Relaxed structures from a DFT study of these cases:
- bulk tetragonal (P4mm) PbTiO3; stress-free
- bulk cubic perovskite SrIrO3; stress-free
- a shorted capacitor of tetragonal (P4mm) PbTiO3 (001) between IrO2-ended SrIrO3(001) electrodes; 17 cation planes thick, ending in PbO, cubic perovskite SrIrO3 strained to fit the film, abrupt single-domain model

They can include metastable forms, forms that only their symmetry keeps from distorting, and reference structures, such as a clean host or a free molecule. Many lattices were held, and may come from another functional. Learned potentials proposed many of the starting structures, and made any amorphous part.

A periodic stack of film and electrode (4 Ir, 36 O, 9 Pb, 3 Sr and 8 Ti atoms), relaxed in r2SCAN+rVV10 with its third lattice vector free:
60
Lattice="3.8785 0 0 0 3.8785 0 0 0 49.1417" pbc="T T T"
Pb 0 0 0.083
O 1.939 0 1.753
O 0 1.939 1.753
Ti 1.939 1.939 2.015
O 1.939 1.939 3.814
Pb 0 0 4.172
O 1.939 0 5.839
O 0 1.939 5.839
Ti 1.939 1.939 6.116
O 1.939 1.939 7.916
Pb 0 0 8.273
O 1.939 0 9.939
O 0 1.939 9.939
Ti 1.939 1.939 10.217
O 1.939 1.939 12.016
Pb 0 0 12.373
O 1.939 0 14.037
O 0 1.939 14.037
Ti 1.939 1.939 14.313
O 1.939 1.939 16.114
Pb 0 0 16.473
O 1.939 0 18.137
O 0 1.939 18.137
Ti 1.939 1.939 18.414
O 1.939 1.939 20.215
Pb 0 0 20.575
O 1.939 0 22.241
O 0 1.939 22.241
Ti 1.939 1.939 22.519
O 1.939 1.939 24.319
Pb 0 0 24.677
O 1.939 0 26.34
O 0 1.939 26.34
Ti 1.939 1.939 26.619
O 1.939 1.939 28.419
Pb 0 0 28.765
O 1.939 0 30.416
O 0 1.939 30.416
Ti 1.939 1.939 30.695
O 1.939 1.939 32.51
Pb 0 0 32.8
O 1.939 0 34.369
O 0 1.939 34.369
Ir 1.939 1.939 34.65
O 1.939 1.939 36.657
Sr 0 0 36.784
O 1.939 0 38.56
O 0 1.939 38.56
Ir 1.939 1.939 38.746
O 1.939 1.939 40.73
Sr 0 0 40.817
O 1.939 0 42.635
O 0 1.939 42.635
Ir 1.939 1.939 42.82
O 1.939 1.939 44.794
Sr 0 0 44.927
O 1.939 0 46.708
O 0 1.939 46.708
Ir 1.939 1.939 46.934
O 1.939 1.939 48.881
